Relaxed structures from a DFT study of V on C's site in SiC (P63mc); 4H polytype, quasi-cubic (k) C site, neutral, V relaxed off the site, like an interstitial beside a vacancy

They can include metastable forms, forms that only their symmetry keeps from distorting, and reference structures, such as a clean host or a free molecule. Many lattices were held, and may come from another functional.

A supercell with the defect (35 C, 36 Si and 1 V atoms, net moment 3 μB), relaxed in r2SCAN:
72
Lattice="9.228 0 0 4.614 7.9917 0 0 0 10.0714" pbc="T T T"
Si 7.68 2.645 0.008
Si 4.592 2.65 0.008
Si 6.132 5.326 0.008
V 1.049 0.605 1.456
C 6.223 0.026 1.864
C 4.591 2.65 1.892
C 7.633 2.718 1.896
C 10.767 2.705 1.905
C 6.172 5.249 1.896
C 9.248 5.338 1.881
C 3.134 5.376 1.865
C 7.728 7.97 1.905
Si 12.559 7.25 2.393
Si 6.141 1.787 2.515
Si 4.62 4.423 2.515
Si 7.704 4.447 2.523
Si 10.804 4.486 2.509
Si 9.289 7.112 2.509
Si 3.088 1.781 2.573
Si 9.102 1.965 2.692
Si 6.255 6.898 2.691
C 3.073 1.773 4.444
C 6.157 1.789 4.411
C 4.629 4.436 4.411
C 7.707 4.448 4.414
C 10.79 4.463 4.398
C 9.262 7.11 4.397
C 12.369 7.14 4.351
C 9.217 1.84 4.523
C 6.203 7.061 4.522
Si 0.029 0.015 5.032
Si 6.191 0.002 4.992
Si 4.619 2.665 5.047
Si 9.247 5.337 5.028
Si 3.098 5.358 4.992
Si 7.671 2.695 5.079
Si 10.778 2.699 5.062
Si 6.171 5.294 5.079
Si 7.728 7.982 5.062
C 4.61 2.66 6.931
C 7.667 2.68 6.94
C 10.764 2.668 6.939
C 6.156 5.298 6.94
C 9.226 5.325 6.915
C 12.293 5.324 6.88
C 7.694 7.985 6.938
C 10.758 7.982 6.881
C 13.836 7.987 6.916
Si 1.533 0.883 7.546
Si 4.614 0.882 7.549
Si 7.658 0.893 7.498
Si 3.072 3.553 7.549
Si 4.604 6.183 7.498
Si 10.766 6.214 7.533
Si 6.136 3.541 7.59
Si 9.216 3.553 7.553
Si 7.686 6.203 7.553
C 1.516 0.874 9.42
C 4.591 0.879 9.442
C 7.6 0.9 9.355
C 3.058 3.535 9.442
C 9.201 3.552 9.444
C 4.581 6.13 9.355
C 7.677 6.19 9.444
C 10.756 6.209 9.433
C 6.134 3.54 9.474
Si 13.674 7.893 9.845
Si 10.732 2.689 10.047
Si 7.696 7.947 10.047
Si 3.063 5.305 10.058
Si 9.222 5.323 10.07
Si 10.741 7.99 10.058

A supercell with the defect (127 C, 128 Si and 1 V atoms, net moment 3 μB), relaxed in r2SCAN:
256
Lattice="12.304 0 0 6.152 10.6556 0 0 0 20.1428" pbc="T T T"
Si 4.593 2.651 0.006
Si 10.753 2.652 0.004
Si 9.216 5.32 0.002
Si 12.29 5.33 0.005
Si 15.367 5.321 0.004
Si 7.673 7.986 0.004
Si 10.761 7.978 0.005
Si 12.292 10.647 0.004
V 1.03 0.594 1.467
C 9.303 0.034 1.864
C 4.601 2.656 1.896
C 7.672 2.666 1.887
C 13.831 2.691 1.909
C 10.693 2.751 1.899
C 6.145 5.31 1.887
C 9.226 5.326 1.888
C 12.306 5.343 1.894
C 15.391 5.35 1.891
C 7.729 7.885 1.899
C 4.681 8.038 1.864
C 10.781 7.985 1.894
C 13.871 8.008 1.882
C 9.246 10.633 1.908
C 12.329 10.654 1.891
Si 17.18 9.919 2.4
Si 6.15 1.775 2.522
Si 9.215 1.8 2.518
Si 4.612 4.439 2.522
Si 7.69 4.44 2.521
Si 10.749 4.485 2.53
Si 13.848 4.464 2.529
Si 6.166 7.08 2.518
Si 9.258 7.066 2.53
Si 12.333 7.12 2.521
Si 15.428 7.152 2.51
Si 10.79 9.76 2.53
Si 13.908 9.784 2.51
Si 3.088 1.783 2.578
Si 12.157 1.972 2.697
Si 7.787 9.542 2.698
C 3.078 1.777 4.45
C 6.16 1.783 4.417
C 9.241 1.798 4.417
C 4.624 4.444 4.417
C 7.701 4.446 4.417
C 10.776 4.462 4.427
C 13.862 4.466 4.422
C 6.177 7.104 4.418
C 9.252 7.101 4.427
C 12.331 7.119 4.415
C 15.415 7.131 4.405
C 10.798 9.773 4.422
C 13.883 9.784 4.405
C 16.991 9.81 4.365
C 12.296 1.847 4.533
C 7.747 9.726 4.533
Si 6.184 0.006 5.036
Si 9.279 0.013 5.01
Si 7.697 2.671 5.042
Si 6.162 5.331 5.042
Si 12.319 5.345 5.045
Si 3.097 5.353 5.036
Si 4.651 8.029 5.011
Si 10.788 7.996 5.045
Si 13.872 8.009 5.031
Si 0.036 0.021 5.054
Si 4.625 2.67 5.052
Si 10.75 2.702 5.098
Si 13.857 2.701 5.079
Si 9.236 5.332 5.052
Si 7.715 7.958 5.098
Si 9.267 10.65 5.079
C 0.021 0.012 6.943
C 6.17 0.005 6.925
C 9.252 0.008 6.911
C 4.624 2.67 6.935
C 7.697 2.67 6.93
C 3.09 5.341 6.925
C 6.161 5.33 6.93
C 9.234 5.331 6.939
C 12.314 5.337 6.931
C 4.633 8.009 6.911
C 10.779 7.996 6.931
C 13.858 8.001 6.92
C 3.099 0.006 6.954
C 1.555 2.68 6.954
C 10.76 2.682 6.966
C 7.703 7.977 6.966
Si 15.397 8.889 7.547
Si 1.555 0.897 7.572
Si 4.633 0.893 7.568
Si 7.708 0.89 7.55
Si 10.779 0.893 7.565
Si 3.091 3.565 7.568
Si 6.159 3.555 7.562
Si 9.225 3.559 7.579
Si 12.311 3.562 7.572
Si 4.625 6.229 7.55
Si 7.695 6.209 7.579
Si 10.773 6.219 7.563
Si 13.853 6.225 7.555
Si 6.163 8.887 7.565
Si 9.241 8.88 7.572
Si 12.318 8.884 7.555
C 7.696 0.888 9.446
C 4.618 6.219 9.446
C 13.845 6.217 9.448
C 12.308 8.88 9.448
C 15.385 8.881 9.443
C 1.544 0.891 9.46
C 4.621 0.89 9.457
C 10.769 0.889 9.455
C 3.082 3.556 9.457
C 6.153 3.552 9.454
C 9.224 3.554 9.464
C 12.306 3.555 9.46
C 7.691 6.21 9.464
C 10.767 6.215 9.455
C 6.155 8.881 9.455
C 9.232 8.879 9.46
Si 0.004 0.002 10.075
Si 3.082 0.002 10.078
Si 6.158 0.001 10.072
Si 9.231 0 10.07
Si 1.543 2.668 10.078
Si 4.618 2.666 10.079
Si 7.689 2.663 10.077
Si 10.767 2.665 10.076
Si 3.08 5.332 10.072
Si 6.151 5.327 10.077
Si 9.229 5.328 10.082
Si 12.308 5.331 10.075
Si 4.617 7.994 10.07
Si 7.692 7.991 10.076
Si 10.771 7.992 10.075
Si 13.847 7.994 10.067
C 1.537 2.663 11.962
C 4.611 2.662 11.964
C 7.685 2.661 11.961
C 10.763 2.663 11.961
C 3.074 5.326 11.958
C 6.147 5.324 11.961
C 9.226 5.326 11.963
C 12.303 5.328 11.96
C 7.688 7.989 11.961
C 10.766 7.99 11.96
C 13.839 7.99 11.953
C 16.914 7.989 11.956
C 6.15 10.654 11.959
C 9.227 10.654 11.962
C 12.301 10.654 11.958
C 15.376 10.653 11.956
Si 3.073 1.774 12.592
Si 6.149 1.774 12.592
Si 9.224 1.775 12.586
Si 12.302 1.775 12.586
Si 4.61 4.438 12.592
Si 7.687 4.438 12.59
Si 10.764 4.441 12.588
Si 13.84 4.439 12.589
Si 6.149 7.101 12.586
Si 9.228 7.102 12.588
Si 12.303 7.103 12.588
Si 15.375 7.101 12.583
Si 7.688 9.766 12.586
Si 10.764 9.766 12.589
Si 13.837 9.764 12.583
Si 16.914 9.765 12.581
C 3.068 1.772 14.485
C 6.144 1.772 14.484
C 9.219 1.773 14.476
C 12.296 1.773 14.476
C 4.606 4.436 14.484
C 7.684 4.437 14.483
C 10.76 4.441 14.476
C 13.834 4.435 14.482
C 6.144 7.098 14.476
C 9.226 7.099 14.476
C 12.297 7.1 14.48
C 15.366 7.096 14.472
C 7.683 9.763 14.476
C 10.758 9.764 14.482
C 13.828 9.76 14.472
C 16.906 9.761 14.469
Si 4.605 2.659 15.107
Si 7.681 2.659 15.104
Si 10.756 2.666 15.089
Si 13.831 2.658 15.103
Si 6.144 5.323 15.104
Si 9.221 5.324 15.104
Si 12.296 5.325 15.104
Si 15.369 5.321 15.104
Si 7.687 7.982 15.089
Si 10.759 7.986 15.104
Si 13.831 7.986 15.101
Si 16.901 7.981 15.085
Si 9.218 10.649 15.103
Si 12.293 10.65 15.104
Si 15.362 10.646 15.085
Si 18.444 10.649 15.087
C 4.598 2.655 16.995
C 7.676 2.657 16.992
C 10.749 2.669 16.968
C 13.823 2.653 16.993
C 6.139 5.318 16.992
C 9.217 5.321 16.992
C 12.291 5.322 16.991
C 15.363 5.315 16.991
C 7.686 7.974 16.968
C 10.755 7.983 16.991
C 13.826 7.983 16.989
C 16.89 7.971 16.961
C 9.209 10.644 16.993
C 12.285 10.647 16.991
C 15.348 10.641 16.961
C 18.43 10.64 16.971
Si 1.514 0.874 17.611
Si 4.595 0.878 17.624
Si 7.669 0.879 17.616
Si 10.718 0.892 17.558
Si 3.059 3.54 17.624
Si 6.136 3.542 17.625
Si 9.212 3.546 17.623
Si 12.283 3.546 17.615
Si 4.596 6.201 17.616
Si 7.677 6.205 17.623
Si 10.753 6.208 17.625
Si 13.828 6.207 17.624
Si 6.132 8.836 17.558
Si 9.212 8.864 17.615
Si 12.29 8.871 17.624
Si 15.365 8.871 17.609
C 10.673 0.905 19.418
C 6.12 8.789 19.418
C 1.512 0.873 19.493
C 4.594 0.876 19.522
C 7.659 0.882 19.51
C 3.056 3.54 19.522
C 6.13 3.539 19.519
C 9.212 3.544 19.518
C 12.273 3.554 19.512
C 4.594 6.191 19.51
C 7.676 6.205 19.517
C 10.753 6.207 19.519
C 13.829 6.208 19.519
C 9.215 8.851 19.512
C 12.292 8.871 19.519
C 15.371 8.874 19.506
Si 18.283 10.555 19.911
Si 9.199 0.004 20.124
Si 7.674 2.657 20.141
Si 13.803 2.69 20.121
Si 6.139 5.316 20.141
Si 4.603 7.964 20.125
Si 13.839 7.99 20.138
Si 9.231 10.608 20.121

A supercell with the defect (35 C, 36 Si and 1 V atoms, net moment 3 μB), relaxed in HSE06 with r2SCAN's correction to the forces for the k-mesh:
72
Lattice="9.2062 0 0 4.6031 7.9728 0 0 0 10.0483" pbc="T T T"
Si 4.576 2.641 0.014
Si 7.656 2.635 0.015
Si 6.111 5.311 0.014
Si 9.196 5.308 0.004
V 1.039 0.599 1.46
C 6.212 0.024 1.866
C 4.576 2.641 1.894
C 7.613 2.711 1.897
C 10.734 2.692 1.909
C 6.156 5.235 1.897
C 9.226 5.325 1.883
C 3.128 5.367 1.867
C 7.7 7.947 1.909
Si 12.551 7.246 2.383
Si 6.127 1.784 2.515
Si 4.609 4.414 2.515
Si 7.688 4.438 2.522
Si 10.782 4.478 2.508
Si 9.269 7.097 2.508
Si 3.08 1.777 2.574
Si 9.076 1.959 2.699
Si 6.236 6.88 2.697
C 12.35 7.132 4.339
C 3.07 1.774 4.441
C 6.148 1.791 4.406
C 4.624 4.431 4.406
C 7.695 4.444 4.408
C 10.77 4.459 4.393
C 9.245 7.099 4.392
C 9.201 1.843 4.525
C 6.195 7.05 4.524
Si 0.032 0.02 5.027
Si 6.181 0.004 4.982
Si 4.609 2.662 5.041
Si 9.228 5.328 5.021
Si 3.094 5.352 4.982
Si 7.653 2.694 5.075
Si 10.755 2.697 5.058
Si 6.159 5.283 5.074
Si 7.713 7.966 5.058
C 4.598 2.653 6.922
C 7.647 2.674 6.931
C 10.737 2.661 6.932
C 6.141 5.284 6.931
C 9.204 5.312 6.905
C 12.262 5.311 6.868
C 7.674 7.966 6.931
C 10.731 7.962 6.868
C 13.802 7.967 6.908
Si 1.524 0.878 7.538
Si 4.6 0.877 7.538
Si 7.635 0.889 7.485
Si 3.061 3.543 7.538
Si 9.191 3.542 7.543
Si 4.589 6.165 7.485
Si 7.665 6.186 7.543
Si 10.737 6.197 7.521
Si 6.117 3.53 7.581
C 7.571 0.893 9.337
C 4.561 6.106 9.337
C 1.497 0.862 9.411
C 4.57 0.871 9.427
C 3.041 3.519 9.427
C 9.17 3.537 9.429
C 7.65 6.17 9.429
C 10.723 6.188 9.416
C 6.111 3.525 9.46
Si 13.629 7.868 9.827
Si 10.701 2.678 10.031
Si 12.257 5.289 10.042
Si 7.671 7.926 10.031
Si 10.709 7.969 10.042

A supercell with the defect (35 C, 36 Si and 1 V atoms, net moment 3 μB), relaxed in PBEsol with r2SCAN's correction to the forces for the k-mesh:
72
Lattice="9.2371 0 0 4.6185 7.9995 0 0 0 10.0796" pbc="T T T"
Si 4.588 2.648 0.014
Si 7.681 2.642 0.015
Si 6.13 5.329 0.015
Si 9.225 5.325 0.005
V 1.104 0.637 1.445
C 6.234 0.022 1.874
C 4.591 2.649 1.899
C 7.637 2.717 1.901
C 10.771 2.706 1.916
C 6.173 5.253 1.901
C 9.256 5.342 1.888
C 3.137 5.386 1.875
C 7.732 7.972 1.917
Si 12.578 7.261 2.398
Si 6.146 1.789 2.524
Si 4.623 4.427 2.524
Si 7.715 4.454 2.532
Si 10.814 4.492 2.517
Si 9.299 7.119 2.517
Si 3.092 1.784 2.587
Si 9.116 1.972 2.697
Si 6.268 6.909 2.696
C 6.167 1.797 4.42
C 4.638 4.445 4.42
C 7.72 4.459 4.422
C 10.805 4.474 4.407
C 9.277 7.122 4.406
C 12.389 7.155 4.352
C 3.081 1.78 4.457
C 9.232 1.844 4.532
C 6.212 7.076 4.531
Si 0.032 0.019 5.042
Si 6.2 0.005 5
Si 9.258 5.346 5.037
Si 3.103 5.368 5
Si 4.625 2.671 5.058
Si 7.678 2.701 5.089
Si 10.79 2.706 5.073
Si 6.178 5.301 5.088
Si 7.738 7.993 5.072
C 4.612 2.662 6.944
C 9.233 5.33 6.926
C 12.303 5.329 6.891
C 10.767 7.988 6.891
C 13.847 7.993 6.928
C 7.672 2.681 6.953
C 10.771 2.669 6.952
C 6.159 5.302 6.953
C 7.698 7.991 6.951
Si 7.662 0.89 7.511
Si 4.603 6.188 7.511
Si 10.772 6.217 7.545
Si 1.527 0.879 7.56
Si 4.614 0.879 7.561
Si 6.136 3.541 7.606
Si 3.07 3.553 7.561
Si 9.22 3.553 7.565
Si 7.689 6.205 7.565
C 1.499 0.862 9.437
C 7.598 0.894 9.374
C 4.575 6.129 9.374
C 10.757 6.208 9.446
C 4.583 0.873 9.457
C 3.05 3.53 9.457
C 6.129 3.536 9.49
C 9.197 3.55 9.456
C 7.675 6.186 9.456
Si 13.684 7.9 9.869
Si 10.732 2.69 10.06
Si 12.294 5.306 10.075
Si 7.697 7.947 10.061
Si 10.743 7.993 10.074
